Relaxed structures from a DFT study of N on Ge's site next to S on Ge's site in Ge (Fd-3m); at the measured lattice

They can include metastable forms, forms that only their symmetry keeps from distorting, and reference structures, such as a clean host or a free molecule. Many lattices were held, and may come from another functional. Learned potentials proposed many of the starting structures, and made any amorphous part.

A supercell with the defect (214 Ge, 1 N and 1 S atoms, charge +1), relaxed in r2SCAN:
216
Lattice="-16.9712 0.0001 0 -0.0001 16.9732 0 0 0 -16.9735" pbc="T T T"
Ge -1.772 9.308 -16.38
Ge -16.38 11.666 -16.379
Ge -16.263 0.695 -16.263
Ge -10.621 0.677 -16.272
Ge -4.94 0.698 -16.276
Ge -13.425 3.514 -16.259
Ge -7.75 3.546 -16.271
Ge -2.112 3.535 -16.262
Ge -10.586 6.35 -16.257
Ge -4.87 6.439 -16.274
Ge -7.772 9.188 -16.26
Ge -10.61 12.009 -16.262
Ge -4.903 11.996 -16.31
Ge -13.514 14.769 -16.272
Ge -7.772 14.839 -16.276
Ge -2.098 14.801 -16.314
Ge -16.231 6.325 -16.229
Ge -13.397 9.154 -16.227
Ge -3.39 10.611 -14.956
Ge -0.711 13.288 -14.961
Ge -6.348 2.117 -14.858
Ge -0.702 2.112 -14.853
Ge -3.517 4.964 -14.857
Ge -6.338 7.785 -14.857
Ge -9.185 10.603 -14.851
Ge -12.035 13.419 -14.858
Ge -6.327 13.43 -14.884
Ge -14.856 16.241 -14.858
Ge -3.529 16.227 -14.884
Ge -9.189 16.251 -14.86
Ge -12.014 2.101 -14.85
Ge -14.824 4.913 -14.827
Ge -9.17 4.943 -14.848
Ge -11.982 7.753 -14.825
Ge -0.651 7.763 -14.836
Ge -14.833 10.55 -14.836
Ge -7.78 0.705 -13.452
Ge -2.119 0.681 -13.459
Ge -4.87 9.201 -13.511
Ge -7.756 12.017 -13.457
Ge -16.275 14.767 -13.516
Ge -10.617 14.839 -13.451
Ge -13.438 0.685 -13.438
Ge -16.259 3.514 -13.425
Ge -10.598 3.524 -13.436
Ge -4.939 3.541 -13.449
Ge -13.421 6.348 -13.42
Ge -7.757 6.365 -13.437
Ge -2.104 6.367 -13.44
Ge -16.231 9.157 -13.398
Ge -10.587 9.185 -13.422
Ge -13.441 12.004 -13.44
Ge -2.117 12.015 -13.425
Ge -4.943 14.841 -13.446
Ge -6.316 10.603 -12.068
Ge -0.701 16.218 -12.07
Ge -14.846 2.102 -12.017
Ge -9.186 2.115 -12.024
Ge -3.526 2.118 -12.042
Ge -12.009 4.938 -12.011
Ge -6.347 4.951 -12.023
Ge -0.69 4.952 -12.024
Ge -14.824 7.754 -11.985
Ge -9.171 7.776 -12.015
Ge -3.517 7.785 -12.036
Ge -12.022 10.591 -12.025
Ge -0.693 10.594 -12.025
Ge -14.857 13.42 -12.038
Ge -9.19 13.429 -12.042
Ge -3.533 13.434 -12.024
Ge -12.021 16.25 -12.025
Ge -6.364 16.266 -12.041
Ge -16.272 0.679 -10.622
Ge -10.614 0.703 -10.613
Ge -4.953 0.715 -10.626
Ge -13.437 3.525 -10.597
Ge -7.777 3.541 -10.613
Ge -2.118 3.543 -10.615
Ge -16.259 6.353 -10.586
Ge -10.598 6.364 -10.596
Ge -4.939 6.377 -10.614
Ge -13.425 9.187 -10.586
Ge -7.75 9.198 -10.618
Ge -2.112 9.189 -10.607
Ge -16.263 12.01 -10.607
Ge -10.617 12.016 -10.615
Ge -4.948 12.019 -10.617
Ge -13.451 14.841 -10.617
Ge -2.121 14.848 -10.618
Ge -7.789 14.852 -10.627
Ge -12.021 2.116 -9.188
Ge -6.363 2.131 -9.203
Ge -0.702 2.13 -9.202
Ge -14.846 4.944 -9.174
Ge -9.186 4.952 -9.187
Ge -3.526 4.97 -9.19
Ge -12.014 7.777 -9.173
Ge -6.349 7.786 -9.189
Ge -0.702 7.781 -9.184
Ge -14.85 10.605 -9.184
Ge -9.198 10.604 -9.2
Ge -3.532 10.607 -9.203
Ge -12.041 13.43 -9.193
Ge -6.376 13.438 -9.217
Ge -0.705 13.435 -9.204
Ge -14.858 16.253 -9.193
Ge -9.201 16.265 -9.203
Ge -3.536 16.278 -9.217
Ge -13.453 0.707 -7.779
Ge -7.791 0.718 -7.79
Ge -2.13 0.72 -7.793
Ge -10.614 3.541 -7.775
Ge -16.273 3.55 -7.75
Ge -4.953 3.554 -7.787
Ge -13.438 6.366 -7.757
Ge -7.78 6.379 -7.778
Ge -2.12 6.386 -7.753
Ge -16.263 9.19 -7.767
Ge -4.94 9.203 -7.77
Ge -13.458 12.019 -7.754
Ge -7.793 12.032 -7.79
Ge -2.128 12.028 -7.792
Ge -16.275 14.841 -7.772
Ge -10.628 14.853 -7.788
Ge -4.975 14.875 -7.818
Ge -10.621 9.2 -7.749
Ge -14.858 2.121 -6.352
Ge -9.201 2.131 -6.364
Ge -3.536 2.145 -6.377
Ge -6.364 4.969 -6.365
Ge -9.189 7.788 -6.35
Ge -6.379 10.612 -6.38
Ge -0.713 10.617 -6.373
Ge -9.217 13.438 -6.377
Ge -3.56 13.464 -6.419
Ge -12.039 16.267 -6.366
Ge -6.378 16.28 -6.379
Ge -0.711 16.284 -6.383
Ge -12.021 4.953 -6.349
Ge -0.701 4.998 -6.316
Ge -14.856 7.785 -6.34
Ge -3.528 7.812 -6.326
Ge -12.066 10.603 -6.318
Ge -14.881 13.431 -6.328
Ge -10.628 0.716 -4.952
Ge -4.975 0.746 -4.974
Ge -7.788 3.554 -4.951
Ge -5.005 12.099 -5.002
Ge -7.822 14.876 -4.975
Ge -2.195 14.905 -5.004
Ge -16.275 0.7 -4.94
Ge -13.451 3.545 -4.94
Ge -2.121 3.546 -4.947
Ge -16.275 6.444 -4.866
Ge -10.616 6.379 -4.938
Ge -4.943 6.373 -4.94
Ge -13.514 9.2 -4.868
Ge -7.773 9.203 -4.938
Ge -2.097 9.242 -4.899
Ge -16.309 11.997 -4.901
Ge -10.619 12.019 -4.945
Ge -13.445 14.842 -4.942
Ge -3.6 10.696 -3.597
Ge -6.422 13.465 -3.564
Ge -0.79 13.5 -3.599
Ge -3.56 16.32 -3.563
Ge -12.041 2.121 -3.529
Ge -6.375 2.145 -3.537
Ge -0.705 2.132 -3.534
Ge -14.856 4.965 -3.519
Ge -9.19 4.97 -3.528
Ge -3.533 4.952 -3.533
Ge -12.035 7.786 -3.518
Ge -6.326 7.812 -3.529
Ge -9.203 10.607 -3.532
Ge -12.024 13.433 -3.532
Ge -14.881 16.23 -3.53
Ge -9.217 16.279 -3.537
Ge -0.711 7.888 -3.387
Ge -14.956 10.608 -3.391
S -2.245 12.149 -2.247
Ge -5.005 14.903 -2.198
Ge -13.458 0.682 -2.118
Ge -7.793 0.718 -2.13
Ge -2.128 0.72 -2.127
Ge -16.262 3.535 -2.109
Ge -10.617 3.542 -2.116
Ge -4.948 3.545 -2.118
Ge -13.441 6.367 -2.103
Ge -7.756 6.385 -2.116
Ge -2.117 6.352 -2.114
Ge -10.61 9.19 -2.108
Ge -4.902 9.238 -2.095
Ge -13.429 12.015 -2.114
Ge -7.792 12.026 -2.125
Ge -16.309 14.802 -2.096
Ge -10.619 14.846 -2.118
Ge -16.38 9.307 -1.764
Ge -3.6 13.498 -0.794
Ge -14.85 2.112 -0.703
Ge -9.198 2.128 -0.703
Ge -3.532 2.131 -0.706
Ge -12.022 4.952 -0.69
Ge -6.316 4.996 -0.702
Ge -0.693 4.953 -0.693
Ge -9.185 7.779 -0.702
Ge -3.389 7.884 -0.71
Ge -12.026 10.594 -0.693
Ge -6.373 10.613 -0.712
Ge -14.956 13.292 -0.707
Ge -9.203 13.433 -0.706
Ge -12.066 16.219 -0.702
Ge -6.379 16.281 -0.711
Ge -0.714 16.274 -0.716
Ge -14.833 7.763 -0.649
N -0.346 10.247 -0.345

A supercell with the defect (215 Ge and 1 S atoms), relaxed in r2SCAN:
216
Lattice="-16.9712 0.0001 0 -0.0001 16.9732 0 0 0 -16.9735" pbc="T T T"
Ge -1.946 9.369 -16.442
Ge -16.264 0.715 -16.265
Ge -10.594 0.72 -16.266
Ge -4.951 0.706 -16.264
Ge -13.448 3.548 -16.264
Ge -7.784 3.53 -16.261
Ge -2.131 3.543 -16.257
Ge -10.609 6.364 -16.264
Ge -4.96 6.355 -16.259
Ge -13.418 9.194 -16.266
Ge -7.771 9.185 -16.257
Ge -10.599 12.023 -16.264
Ge -16.18 12.107 -16.267
Ge -7.767 14.84 -16.263
Ge -13.392 14.895 -16.265
Ge -2.122 14.869 -16.266
Ge -16.322 6.379 -16.216
Ge -4.936 11.965 -16.216
Ge -12.027 2.127 -14.858
Ge -0.712 2.126 -14.852
Ge -14.866 4.959 -14.852
Ge -0.827 7.813 -14.886
Ge -3.502 10.489 -14.886
Ge -14.884 10.551 -14.858
Ge -9.188 10.603 -14.852
Ge -12.02 13.438 -14.858
Ge -6.356 13.421 -14.852
Ge -0.765 13.403 -14.858
Ge -14.85 16.268 -14.858
Ge -9.188 16.26 -14.858
Ge -6.37 2.115 -14.849
Ge -9.2 4.945 -14.85
Ge -3.549 4.947 -14.839
Ge -12.02 7.771 -14.843
Ge -6.368 7.766 -14.838
Ge -3.544 16.267 -14.843
Ge -16.322 9.144 -13.451
Ge -13.464 12.02 -13.465
Ge -2.172 11.965 -13.451
Ge -16.267 14.823 -13.465
Ge -13.442 0.71 -13.439
Ge -7.783 0.698 -13.435
Ge -2.124 0.706 -13.437
Ge -16.274 3.538 -13.431
Ge -10.616 3.532 -13.435
Ge -4.957 3.524 -13.431
Ge -13.449 6.361 -13.434
Ge -7.791 6.358 -13.431
Ge -2.129 6.355 -13.427
Ge -10.609 9.191 -13.437
Ge -4.96 9.187 -13.427
Ge -7.777 12.012 -13.431
Ge -10.605 14.845 -13.438
Ge -4.954 14.839 -13.434
Ge -14.853 2.126 -12.027
Ge -9.193 2.121 -12.025
Ge -3.538 2.115 -12.017
Ge -6.368 4.947 -12.02
Ge -0.721 4.944 -12.016
Ge -12.028 4.951 -12.023
Ge -14.866 7.78 -12.031
Ge -9.2 7.777 -12.017
Ge -3.549 7.766 -12.02
Ge -12.035 10.608 -12.04
Ge -6.371 10.594 -12.016
Ge -0.715 10.601 -12.034
Ge -14.859 13.428 -12.03
Ge -9.189 13.434 -12.027
Ge -3.536 13.421 -12.031
Ge -12.018 16.27 -12.034
Ge -6.364 16.26 -12.023
Ge -0.708 16.252 -12.04
Ge -16.267 0.701 -10.621
Ge -10.608 0.706 -10.61
Ge -4.952 0.698 -10.605
Ge -13.442 3.535 -10.608
Ge -7.782 3.533 -10.605
Ge -2.127 3.53 -10.603
Ge -16.274 6.359 -10.61
Ge -10.617 6.362 -10.605
Ge -4.957 6.358 -10.596
Ge -13.448 9.191 -10.62
Ge -7.785 9.189 -10.603
Ge -2.131 9.184 -10.615
Ge -16.275 12.012 -10.615
Ge -10.613 12.019 -10.621
Ge -4.956 12.012 -10.61
Ge -7.78 14.845 -10.607
Ge -2.124 14.84 -10.62
Ge -13.436 14.852 -10.626
Ge -12.019 2.126 -9.199
Ge -6.362 2.121 -9.193
Ge -0.703 2.128 -9.2
Ge -3.538 4.944 -9.187
Ge -14.853 4.955 -9.198
Ge -9.194 4.953 -9.193
Ge -12.027 7.786 -9.198
Ge -6.37 7.777 -9.187
Ge -0.712 7.779 -9.199
Ge -14.849 10.61 -9.203
Ge -9.187 10.612 -9.2
Ge -3.536 10.603 -9.199
Ge -12.016 13.443 -9.209
Ge -6.36 13.434 -9.198
Ge -0.705 13.438 -9.203
Ge -14.844 16.272 -9.209
Ge -9.188 16.269 -9.199
Ge -3.529 16.26 -9.199
Ge -13.435 0.713 -7.785
Ge -7.777 0.706 -7.779
Ge -2.122 0.72 -7.792
Ge -16.267 3.549 -7.774
Ge -10.608 3.538 -7.779
Ge -4.953 3.532 -7.77
Ge -13.442 6.366 -7.782
Ge -7.783 6.362 -7.77
Ge -2.124 6.364 -7.778
Ge -16.264 9.192 -7.787
Ge -10.594 9.193 -7.792
Ge -4.951 9.191 -7.778
Ge -13.428 12.026 -7.796
Ge -7.766 12.019 -7.774
Ge -2.123 12.023 -7.787
Ge -4.949 14.845 -7.782
Ge -16.261 14.859 -7.796
Ge -10.601 14.852 -7.785
Ge -14.844 2.137 -6.37
Ge -9.188 2.126 -6.368
Ge -3.529 2.126 -6.359
Ge -12.018 4.962 -6.369
Ge -6.364 4.951 -6.359
Ge -0.708 4.967 -6.351
Ge -14.849 7.786 -6.367
Ge -9.188 7.786 -6.359
Ge -3.544 7.771 -6.366
Ge -11.992 10.621 -6.394
Ge -6.347 10.607 -6.351
Ge -0.701 10.615 -6.377
Ge -14.839 13.448 -6.385
Ge -9.177 13.443 -6.37
Ge -3.529 13.438 -6.367
Ge -12.013 16.275 -6.374
Ge -6.353 16.27 -6.369
Ge -0.694 16.295 -6.394
Ge -16.261 0.724 -4.958
Ge -10.601 0.713 -4.951
Ge -13.436 3.554 -4.95
Ge -13.392 9.193 -4.994
Ge -2.122 9.193 -4.968
Ge -16.253 12.034 -4.973
Ge -10.591 12.026 -4.958
Ge -13.429 14.859 -4.958
Ge -7.761 14.852 -4.951
Ge -2.123 14.895 -4.994
Ge -4.949 0.71 -4.944
Ge -7.78 3.535 -4.944
Ge -2.124 3.548 -4.939
Ge -16.267 6.392 -4.922
Ge -10.605 6.366 -4.944
Ge -4.954 6.361 -4.938
Ge -7.767 9.191 -4.939
Ge -4.923 12.02 -4.922
Ge -14.78 10.631 -3.606
Ge -0.685 13.507 -3.606
Ge -12.016 2.137 -3.542
Ge -6.36 2.125 -3.533
Ge -0.705 2.131 -3.537
Ge -14.859 4.958 -3.527
Ge -9.189 4.955 -3.533
Ge -3.536 4.959 -3.52
Ge -12.02 7.786 -3.536
Ge -6.356 7.779 -3.52
Ge -0.765 7.785 -3.503
Ge -9.184 10.61 -3.537
Ge -3.53 10.551 -3.502
Ge -12.001 13.448 -3.547
Ge -6.357 13.428 -3.527
Ge -14.839 16.286 -3.547
Ge -9.177 16.272 -3.542
Ge -3.529 16.268 -3.537
Ge -16.18 9.195 -2.206
Ge -2.121 12.107 -2.206
Ge -13.428 0.724 -2.125
Ge -7.765 0.701 -2.118
Ge -2.123 0.715 -2.122
Ge -16.275 3.543 -2.111
Ge -10.613 3.549 -2.118
Ge -4.956 3.538 -2.112
Ge -13.465 6.393 -2.119
Ge -7.777 6.359 -2.112
Ge -2.172 6.379 -2.065
Ge -4.936 9.143 -2.064
Ge -10.599 9.192 -2.122
Ge -13.413 12.034 -2.133
Ge -7.772 12.012 -2.111
Ge -4.923 14.823 -2.119
Ge -16.253 14.875 -2.133
Ge -10.591 14.86 -2.125
S -0.084 11.232 -1.331
Ge -14.849 2.131 -0.709
Ge -9.186 2.128 -0.711
Ge -3.536 2.126 -0.702
Ge -6.371 4.944 -0.693
Ge -12.035 4.968 -0.706
Ge -0.715 4.962 -0.7
Ge -9.188 7.78 -0.702
Ge -12.009 10.615 -0.714
Ge -6.353 10.601 -0.7
Ge -9.184 13.438 -0.709
Ge -14.78 13.507 -0.73
Ge -11.992 16.295 -0.72
Ge -6.347 16.252 -0.706
Ge -0.701 16.278 -0.714
Ge -14.884 7.786 -0.65
Ge -3.502 7.813 -0.588
Ge -3.53 13.403 -0.65
